Relaxed structures from a DFT study of SiMe2(NMe2)2 adsorbed on β-Si3N4(0001) with 6.0 F and 6.0 NH per nm²

They can include metastable forms and reference structures, such as a clean host or a free molecule. Learned potentials proposed many of the starting structures, and made any amorphous part.

A slab (C6F9H45N62Si46), relaxed in r2SCAN+rVV10 with the first 60 atoms held:
168
Lattice="13.1581 0 0 -6.5791 11.3953 0 0 0 29" pbc="T T F"
H 10.907 0.976 5
H 6.859 1.361 5
H 1.971 1.461 5
H 4.328 4.775 5
H 0.28 5.159 5
H 8.55 5.26 5
H -2.251 8.573 5
H 6.859 8.957 5
H 1.971 9.058 5
H 4.546 1.866 5.36
H -0.657 2.727 5.36
H 9.268 3.005 5.359
H -2.033 5.664 5.36
H 5.922 6.525 5.36
H 2.689 6.803 5.359
H 4.546 9.463 5.36
H -0.657 10.323 5.36
H -3.89 10.602 5.359
N 8.772 0 6.197
Si 10.487 0.212 6.197
Si 7.731 1.379 6.197
Si 1.52 2.207 6.197
N -0.203 2.392 6.197
N 4.609 2.426 6.197
N 8.752 2.779 6.197
N 2.193 3.798 6.197
Si 3.908 4.011 6.197
Si 1.152 5.177 6.197
Si 8.099 6.006 6.197
N -1.97 6.225 6.197
N 6.376 6.191 6.197
N 2.173 6.577 6.197
N -4.386 7.597 6.197
Si -2.672 7.809 6.197
Si 7.731 8.975 6.197
Si 1.52 9.804 6.197
N -0.203 9.989 6.197
N 4.609 10.023 6.197
N -4.406 10.375 6.197
N 4.386 0 7.649
N 10.985 1.02 7.649
N 1.97 1.372 7.649
N 6.782 1.406 7.649
Si 5.059 1.591 7.649
Si -1.152 2.42 7.649
Si 9.251 3.586 7.649
N -2.193 3.799 7.649
N 4.406 4.818 7.649
N 0.203 5.205 7.649
N 8.549 5.171 7.649
Si -1.52 5.389 7.649
Si 5.427 6.218 7.649
Si 2.672 7.384 7.649
N 4.386 7.597 7.649
N -2.173 8.617 7.649
N 1.97 8.969 7.649
N 6.782 9.003 7.649
Si 5.059 9.188 7.649
Si -1.152 10.017 7.649
Si -3.908 11.183 7.649
Si 10.489 0.201 9.093
Si 7.739 1.384 9.092
Si 1.51 2.212 9.092
N -0.219 2.387 9.105
N 4.621 2.417 9.104
N 8.756 2.792 9.102
N 2.193 3.799 9.104
Si 3.91 4.002 9.093
Si 1.161 5.184 9.092
Si 8.087 6.01 9.09
N -1.957 6.215 9.103
N 6.359 6.185 9.11
N 2.177 6.592 9.103
N -4.387 7.597 9.102
Si -2.671 7.799 9.091
Si 7.737 8.982 9.093
Si 1.51 9.806 9.092
N -0.218 9.985 9.103
N 4.622 10.011 9.107
N -4.405 10.391 9.103
N 2.193 11.394 9.105
N 10.949 1.026 10.538
N 1.993 1.398 10.536
N 6.793 1.372 10.536
N 4.371 4.826 10.537
N 0.214 5.17 10.535
N 8.578 5.197 10.527
N -2.21 8.627 10.534
N 1.992 8.992 10.537
N 6.793 8.966 10.538
Si 5.077 1.59 10.569
Si -1.163 2.404 10.571
Si 9.245 3.601 10.568
Si -1.502 5.387 10.569
Si 5.422 6.202 10.586
Si 2.667 7.398 10.571
Si 5.077 9.184 10.576
Si -1.166 10.006 10.566
Si -3.914 11.2 10.567
N 4.384 0.003 10.667
N -2.192 3.798 10.674
N 4.387 7.594 10.68
N -0.143 2.349 11.947
N 4.611 2.498 11.945
N 8.689 2.739 11.942
N -1.961 6.302 11.943
N 2.11 6.537 11.943
N -0.149 9.957 11.94
N 4.612 10.095 11.95
N -4.464 10.339 11.941
Si 10.463 0.226 11.982
Si 7.726 1.348 11.98
Si 1.544 2.215 11.981
Si 3.882 4.026 11.978
Si 1.146 5.147 11.98
Si 8.13 6.014 11.972
N 6.444 6.138 11.964
Si -2.692 7.828 11.978
Si 7.732 8.947 11.98
Si 1.536 9.813 11.979
N 2.19 3.795 12.134
N -4.383 7.595 12.131
N 2.191 11.391 12.135
H 4.638 1.974 12.811
H -0.61 2.589 12.812
H 9.145 3.012 12.803
H -1.946 5.775 12.807
H 2.594 6.782 12.799
H 4.631 9.572 12.819
H -0.615 10.186 12.808
H -4.027 10.626 12.808
H 6.003 6.328 12.863
F 4.336 4.872 13.249
F 0.18 5.12 13.25
F 8.682 5.179 13.217
F 10.918 1.072 13.256
F 6.769 1.331 13.257
F 2.043 1.398 13.257
F -2.235 8.668 13.256
F 6.787 8.944 13.261
F 2.001 8.989 13.259
H 4.18 8.004 14.186
H 7.099 4.364 14.867
H 2.313 4.918 14.922
H 2.319 6.697 14.938
H 8.262 6.545 15.076
C 4.363 8.347 15.208
H 5.183 9.068 15.17
H 5.45 4.221 15.478
C 6.409 4.709 15.643
C 2.352 5.807 15.568
N 6.249 6.154 15.573
H 3.469 8.866 15.558
H 7.376 7.928 15.711
C 7.51 6.848 15.808
H 1.436 5.809 16.174
Si 4.843 6.909 16.292
N 3.527 5.813 16.408
H 6.81 4.373 16.614
H 7.923 6.644 16.81
H 3.479 3.747 16.868
C 3.525 4.727 17.365
H 4.428 4.742 17.976
H 2.661 4.793 18.041
C 5.278 7.54 18.003
H 6.08 8.281 17.963
H 4.41 8.014 18.466
H 5.614 6.742 18.67

A slab (C6F9H45N62Si46), relaxed in r2SCAN+rVV10 with the first 60 atoms held:
168
Lattice="13.1581 0 0 -6.5791 11.3953 0 0 0 29" pbc="T T F"
H 10.907 0.976 5
H 6.859 1.361 5
H 1.971 1.461 5
H 4.328 4.775 5
H 0.28 5.159 5
H 8.55 5.26 5
H -2.251 8.573 5
H 6.859 8.957 5
H 1.971 9.058 5
H 4.546 1.866 5.36
H -0.657 2.727 5.36
H 9.268 3.005 5.359
H -2.033 5.664 5.36
H 5.922 6.525 5.36
H 2.689 6.803 5.359
H 4.546 9.463 5.36
H -0.657 10.323 5.36
H -3.89 10.602 5.359
N 8.772 0 6.197
Si 10.487 0.212 6.197
Si 7.731 1.379 6.197
Si 1.52 2.207 6.197
N -0.203 2.392 6.197
N 4.609 2.426 6.197
N 8.752 2.779 6.197
N 2.193 3.798 6.197
Si 3.908 4.011 6.197
Si 1.152 5.177 6.197
Si 8.099 6.006 6.197
N -1.97 6.225 6.197
N 6.376 6.191 6.197
N 2.173 6.577 6.197
N -4.386 7.597 6.197
Si -2.672 7.809 6.197
Si 7.731 8.975 6.197
Si 1.52 9.804 6.197
N -0.203 9.989 6.197
N 4.609 10.023 6.197
N -4.406 10.375 6.197
N 4.386 0 7.649
N 10.985 1.02 7.649
N 1.97 1.372 7.649
N 6.782 1.406 7.649
Si 5.059 1.591 7.649
Si -1.152 2.42 7.649
Si 9.251 3.586 7.649
N -2.193 3.799 7.649
N 4.406 4.818 7.649
N 0.203 5.205 7.649
N 8.549 5.171 7.649
Si -1.52 5.389 7.649
Si 5.427 6.218 7.649
Si 2.672 7.384 7.649
N 4.386 7.597 7.649
N -2.173 8.617 7.649
N 1.97 8.969 7.649
N 6.782 9.003 7.649
Si 5.059 9.188 7.649
Si -1.152 10.017 7.649
Si -3.908 11.183 7.649
N 8.773 0.001 9.105
Si 10.49 0.204 9.094
Si 7.739 1.386 9.093
Si 1.507 2.211 9.091
N -0.221 2.387 9.109
N 4.622 2.416 9.104
N 8.756 2.795 9.106
N 2.193 3.798 9.102
Si 3.909 4 9.092
Si 1.159 5.183 9.092
Si 8.09 6.009 9.092
N -1.958 6.214 9.104
N 6.361 6.185 9.103
N 2.175 6.592 9.103
N -4.386 7.596 9.104
Si -2.67 7.799 9.092
Si 7.739 8.982 9.092
Si 1.51 9.809 9.092
N -0.218 9.984 9.104
N 4.621 10.013 9.103
N -4.403 10.391 9.104
N 10.953 1.026 10.54
N 1.994 1.399 10.532
N 6.793 1.369 10.536
N 4.37 4.826 10.535
N 0.214 5.168 10.535
N 8.575 5.197 10.537
N -2.212 8.629 10.534
N 1.992 8.994 10.536
N 6.792 8.968 10.535
Si 5.078 1.59 10.571
Si -1.158 2.405 10.585
Si 9.245 3.601 10.575
Si -1.502 5.387 10.571
Si 5.415 6.205 10.567
Si 2.663 7.4 10.568
Si 5.075 9.182 10.567
Si -1.163 10.004 10.57
Si -3.915 11.2 10.569
N 4.386 0.002 10.675
N -2.192 3.798 10.679
N 4.384 7.595 10.666
N 4.618 2.503 11.945
N 8.685 2.744 11.948
N 6.434 6.157 11.941
N -1.963 6.304 11.942
N 2.111 6.541 11.943
N -0.143 9.948 11.946
N 4.607 10.087 11.942
N -4.472 10.341 11.943
Si 10.465 0.222 11.979
Si 7.727 1.35 11.982
Si 1.549 2.218 11.977
N -0.137 2.351 11.963
Si 3.887 4.029 11.981
Si 1.149 5.148 11.979
Si 8.12 6.02 11.977
Si -2.695 7.828 11.979
Si 7.725 8.948 11.979
Si 1.544 9.813 11.981
N 2.195 3.798 12.134
N -4.387 7.599 12.131
N 2.193 11.393 12.135
H 4.634 1.976 12.809
H -0.566 2.616 12.848
H 9.119 3.024 12.821
H -1.886 5.799 12.817
H 5.967 6.388 12.809
H 2.556 6.822 12.808
H 4.639 9.565 12.809
H -0.607 10.198 12.81
H -4.022 10.618 12.806
F 2.093 1.384 13.225
F 0.189 5.139 13.249
F 10.938 1.042 13.258
F 6.769 1.323 13.256
F 4.344 4.872 13.256
F 8.599 5.209 13.261
F -2.24 8.673 13.254
F 6.769 8.928 13.256
F 2.04 8.994 13.257
H 10.478 3.712 14.176
H -0.903 6.835 14.837
H -2.458 5.971 14.873
H 0.495 0.888 14.984
H 1.974 2.844 15.134
H 9.989 2.35 15.185
C 10.246 3.411 15.201
H 9.37 3.971 15.532
C -1.666 6.394 15.493
H 12.012 1.014 15.609
N -0.082 2.832 15.567
H 1.295 4.414 15.574
C -0.127 1.382 15.735
C 1.262 3.347 15.793
H -2.115 7.214 16.069
Si -1.423 3.702 16.282
N -1.117 5.389 16.375
H 0.23 1.064 16.729
H 1.612 3.191 16.828
H 0.664 6.439 16.833
C -0.185 5.95 17.331
H 11.146 1.981 17.978
C -1.738 3.038 18.006
H 0.218 5.176 17.984
H -0.673 6.704 17.964
H 10.605 3.582 18.489
H -0.858 3.122 18.649

A slab (C6F9H45N62Si46), relaxed in r2SCAN+rVV10 with the first 60 atoms held:
168
Lattice="13.1581 0 0 -6.5791 11.3953 0 0 0 29" pbc="T T F"
H 10.907 0.976 5
H 6.859 1.361 5
H 1.971 1.461 5
H 4.328 4.775 5
H 0.28 5.159 5
H 8.55 5.26 5
H -2.251 8.573 5
H 6.859 8.957 5
H 1.971 9.058 5
H 4.546 1.866 5.36
H -0.657 2.727 5.36
H 9.268 3.005 5.359
H -2.033 5.664 5.36
H 5.922 6.525 5.36
H 2.689 6.803 5.359
H 4.546 9.463 5.36
H -0.657 10.323 5.36
H -3.89 10.602 5.359
N 8.772 0 6.197
Si 10.487 0.212 6.197
Si 7.731 1.379 6.197
Si 1.52 2.207 6.197
N -0.203 2.392 6.197
N 4.609 2.426 6.197
N 8.752 2.779 6.197
N 2.193 3.798 6.197
Si 3.908 4.011 6.197
Si 1.152 5.177 6.197
Si 8.099 6.006 6.197
N -1.97 6.225 6.197
N 6.376 6.191 6.197
N 2.173 6.577 6.197
N -4.386 7.597 6.197
Si -2.672 7.809 6.197
Si 7.731 8.975 6.197
Si 1.52 9.804 6.197
N -0.203 9.989 6.197
N 4.609 10.023 6.197
N -4.406 10.375 6.197
N 4.386 0 7.649
N 10.985 1.02 7.649
N 1.97 1.372 7.649
N 6.782 1.406 7.649
Si 5.059 1.591 7.649
Si -1.152 2.42 7.649
Si 9.251 3.586 7.649
N -2.193 3.799 7.649
N 4.406 4.818 7.649
N 0.203 5.205 7.649
N 8.549 5.171 7.649
Si -1.52 5.389 7.649
Si 5.427 6.218 7.649
Si 2.672 7.384 7.649
N 4.386 7.597 7.649
N -2.173 8.617 7.649
N 1.97 8.969 7.649
N 6.782 9.003 7.649
Si 5.059 9.188 7.649
Si -1.152 10.017 7.649
Si -3.908 11.183 7.649
N 8.772 0.001 9.105
Si 10.489 0.203 9.092
Si 7.739 1.386 9.092
Si 1.509 2.211 9.092
N -0.219 2.387 9.104
N 4.622 2.416 9.104
N 8.756 2.794 9.104
N 2.192 3.798 9.104
Si 3.909 4 9.092
Si 1.159 5.184 9.092
Si 8.089 6.009 9.092
N -1.957 6.213 9.106
N 6.361 6.185 9.103
N 2.175 6.593 9.103
N -4.386 7.596 9.104
Si -2.669 7.798 9.093
Si 7.739 8.982 9.092
Si 1.509 9.808 9.092
N -0.219 9.984 9.105
N 4.621 10.014 9.103
N -4.403 10.39 9.104
N 10.952 1.028 10.536
N 1.995 1.397 10.533
N 6.794 1.373 10.537
N 4.37 4.827 10.535
N 0.215 5.17 10.538
N 8.571 5.195 10.537
N -2.209 8.624 10.538
N 1.994 8.996 10.537
N 6.793 8.968 10.536
Si 5.077 1.589 10.571
Si -1.16 2.406 10.573
Si 9.245 3.601 10.572
Si -1.502 5.388 10.575
Si 5.413 6.207 10.566
Si 2.664 7.402 10.568
Si 5.077 9.186 10.569
Si -1.163 10.002 10.572
Si -3.914 11.198 10.57
N 4.386 0 10.674
N -2.192 3.798 10.677
N 4.384 7.599 10.667
N -0.137 2.353 11.947
N 4.615 2.502 11.944
N 8.692 2.741 11.947
N 6.431 6.16 11.94
N -1.968 6.297 11.95
N 2.114 6.543 11.943
N -0.141 9.949 11.946
N 4.611 10.094 11.944
N -4.47 10.337 11.943
Si 10.467 0.229 11.98
Si 7.727 1.351 11.982
Si 1.55 2.216 11.979
Si 3.888 4.029 11.981
Si 1.153 5.15 11.98
Si 8.116 6.016 11.978
Si -2.695 7.824 11.983
Si 7.726 8.945 11.981
Si 1.547 9.815 11.982
N 8.774 0 12.138
N 2.196 3.797 12.135
N 8.77 7.593 12.136
H 4.635 1.976 12.81
H -0.595 2.61 12.813
H 9.153 3.002 12.81
H -1.949 5.779 12.822
H 5.964 6.391 12.808
H 2.551 6.829 12.81
H 4.641 9.572 12.811
H -0.607 10.19 12.812
H -4.028 10.62 12.809
F 2.07 1.385 13.238
F 10.936 1.066 13.253
F 6.76 1.324 13.25
F 4.347 4.87 13.255
F 0.204 5.138 13.259
F 8.581 5.187 13.256
F -2.238 8.669 13.256
F 6.767 8.926 13.255
F 2.045 8.995 13.256
H -2.154 4.324 14.329
H 8.933 1.421 14.873
H 0.809 3.057 14.899
H -0.488 1.833 15.02
H 8.872 3.179 15.123
C -2.232 4.813 15.306
H -1.47 5.596 15.35
H 9.947 5.29 15.365
C 9.02 2.219 15.622
C 0.293 2.357 15.576
H 1.034 1.611 15.89
H 10.531 0.077 16.138
H 8.187 2.085 16.329
N 10.31 2.162 16.271
N -0.276 3.034 16.724
Si -1.918 3.558 16.663
C 10.556 0.877 16.891
H 1.272 4.474 16.954
H 11.538 0.869 17.363
C 0.735 3.696 17.52
H 9.801 0.633 17.653
H 1.483 2.973 17.866
C -2.338 4.337 18.31
H 9.745 4.532 18.346
H 0.292 4.163 18.399
H -1.831 5.291 18.472
H -2.095 3.678 19.146

A slab (C6F9H45N62Si46), relaxed in r2SCAN+rVV10 with the first 60 atoms held:
168
Lattice="13.1581 0 0 -6.5791 11.3953 0 0 0 29" pbc="T T F"
H 10.907 0.976 5
H 6.859 1.361 5
H 1.971 1.461 5
H 4.328 4.775 5
H 0.28 5.159 5
H 8.55 5.26 5
H -2.251 8.573 5
H 6.859 8.957 5
H 1.971 9.058 5
H 4.546 1.866 5.36
H -0.657 2.727 5.36
H 9.268 3.005 5.359
H -2.033 5.664 5.36
H 5.922 6.525 5.36
H 2.689 6.803 5.359
H 4.546 9.463 5.36
H -0.657 10.323 5.36
H -3.89 10.602 5.359
N 8.772 0 6.197
Si 10.487 0.212 6.197
Si 7.731 1.379 6.197
Si 1.52 2.207 6.197
N -0.203 2.392 6.197
N 4.609 2.426 6.197
N 8.752 2.779 6.197
N 2.193 3.798 6.197
Si 3.908 4.011 6.197
Si 1.152 5.177 6.197
Si 8.099 6.006 6.197
N -1.97 6.225 6.197
N 6.376 6.191 6.197
N 2.173 6.577 6.197
N -4.386 7.597 6.197
Si -2.672 7.809 6.197
Si 7.731 8.975 6.197
Si 1.52 9.804 6.197
N -0.203 9.989 6.197
N 4.609 10.023 6.197
N -4.406 10.375 6.197
N 4.386 0 7.649
N 10.985 1.02 7.649
N 1.97 1.372 7.649
N 6.782 1.406 7.649
Si 5.059 1.591 7.649
Si -1.152 2.42 7.649
Si 9.251 3.586 7.649
N -2.193 3.799 7.649
N 4.406 4.818 7.649
N 0.203 5.205 7.649
N 8.549 5.171 7.649
Si -1.52 5.389 7.649
Si 5.427 6.218 7.649
Si 2.672 7.384 7.649
N 4.386 7.597 7.649
N -2.173 8.617 7.649
N 1.97 8.969 7.649
N 6.782 9.003 7.649
Si 5.059 9.188 7.649
Si -1.152 10.017 7.649
Si -3.908 11.183 7.649
N 8.771 0.001 9.104
Si 10.488 0.202 9.092
Si 7.737 1.386 9.092
Si 1.51 2.212 9.091
N -0.218 2.387 9.103
N 4.622 2.415 9.108
N 8.755 2.794 9.104
N 2.193 3.799 9.103
Si 3.911 3.999 9.092
Si 1.16 5.184 9.092
Si 8.089 6.01 9.092
N -1.958 6.215 9.104
N 6.361 6.185 9.104
N 2.176 6.593 9.104
N -4.385 7.597 9.104
Si -2.669 7.8 9.092
Si 7.739 8.982 9.092
Si 1.509 9.808 9.093
N -0.219 9.984 9.104
N 4.621 10.012 9.105
N -4.402 10.391 9.104
N 10.952 1.028 10.536
N 1.996 1.4 10.533
N 6.793 1.375 10.536
N 4.372 4.825 10.534
N 0.213 5.169 10.535
N 8.574 5.197 10.536
N -2.207 8.627 10.536
N 1.993 8.995 10.537
N 6.793 8.964 10.536
Si 5.076 1.593 10.583
Si -1.163 2.407 10.568
Si 9.244 3.603 10.569
Si -1.503 5.386 10.568
Si 5.417 6.204 10.57
Si 2.664 7.4 10.571
Si 5.077 9.184 10.57
Si -1.161 10.007 10.572
Si -3.913 11.2 10.57
N 4.387 0.003 10.675
N -2.194 3.798 10.67
N 4.385 7.596 10.674
N -0.142 2.357 11.942
N 8.69 2.744 11.944
N 6.44 6.153 11.944
N -1.968 6.296 11.942
N 2.103 6.544 11.945
N -0.139 9.958 11.945
N 4.617 10.096 11.946
N -4.473 10.343 11.942
Si 10.469 0.229 11.981
Si 7.732 1.349 11.975
Si 1.545 2.22 11.976
N 4.612 2.501 11.965
Si 3.885 4.028 11.978
Si 1.146 5.149 11.98
Si 8.127 6.017 11.981
Si -2.691 7.825 11.978
Si 7.728 8.949 11.981
Si 1.547 9.815 11.982
N 8.778 -0.001 12.132
N 2.192 3.799 12.133
N -4.384 7.598 12.134
H 4.606 1.984 12.843
H -0.607 2.597 12.808
H 9.135 3.024 12.809
H -1.937 5.776 12.81
H 5.974 6.4 12.809
H 2.549 6.824 12.81
H 4.636 9.57 12.811
H -0.589 10.258 12.802
H -4.072 10.661 12.816
F 6.773 1.317 13.245
F 2.032 1.391 13.245
F 4.332 4.91 13.233
F 10.929 1.07 13.256
F 0.188 5.124 13.255
F 8.623 5.198 13.256
F -2.221 8.655 13.255
F 6.773 8.927 13.258
F 2.05 8.997 13.255
H 5.66 3.501 14.77
H -3.419 10.143 14.775
H -1.25 10.286 14.819
H 3.156 3.548 14.983
H -4.988 10.949 15.011
H 0.079 11.276 15.423
C -4.184 10.39 15.512
N 4.433 1.979 15.576
H 6.529 2.206 15.585
C 5.627 2.818 15.623
H 2.344 2.157 15.704
C -0.834 10.753 15.713
C 3.232 2.785 15.764
H -4.614 9.444 15.865
H -0.56 9.946 16.397
Si 4.514 0.504 16.52
H 5.667 3.428 16.54
N -3.604 11.136 16.609
H 3.223 3.313 16.733
H 1.159 0.637 17.241
C 1.998 0.041 17.634
H -5.006 10.513 18.048
C 5.071 0.913 18.261
H 6.12 1.22 18.25
H 2.449 0.598 18.453
H 4.503 1.738 18.698
H 4.986 0.053 18.929
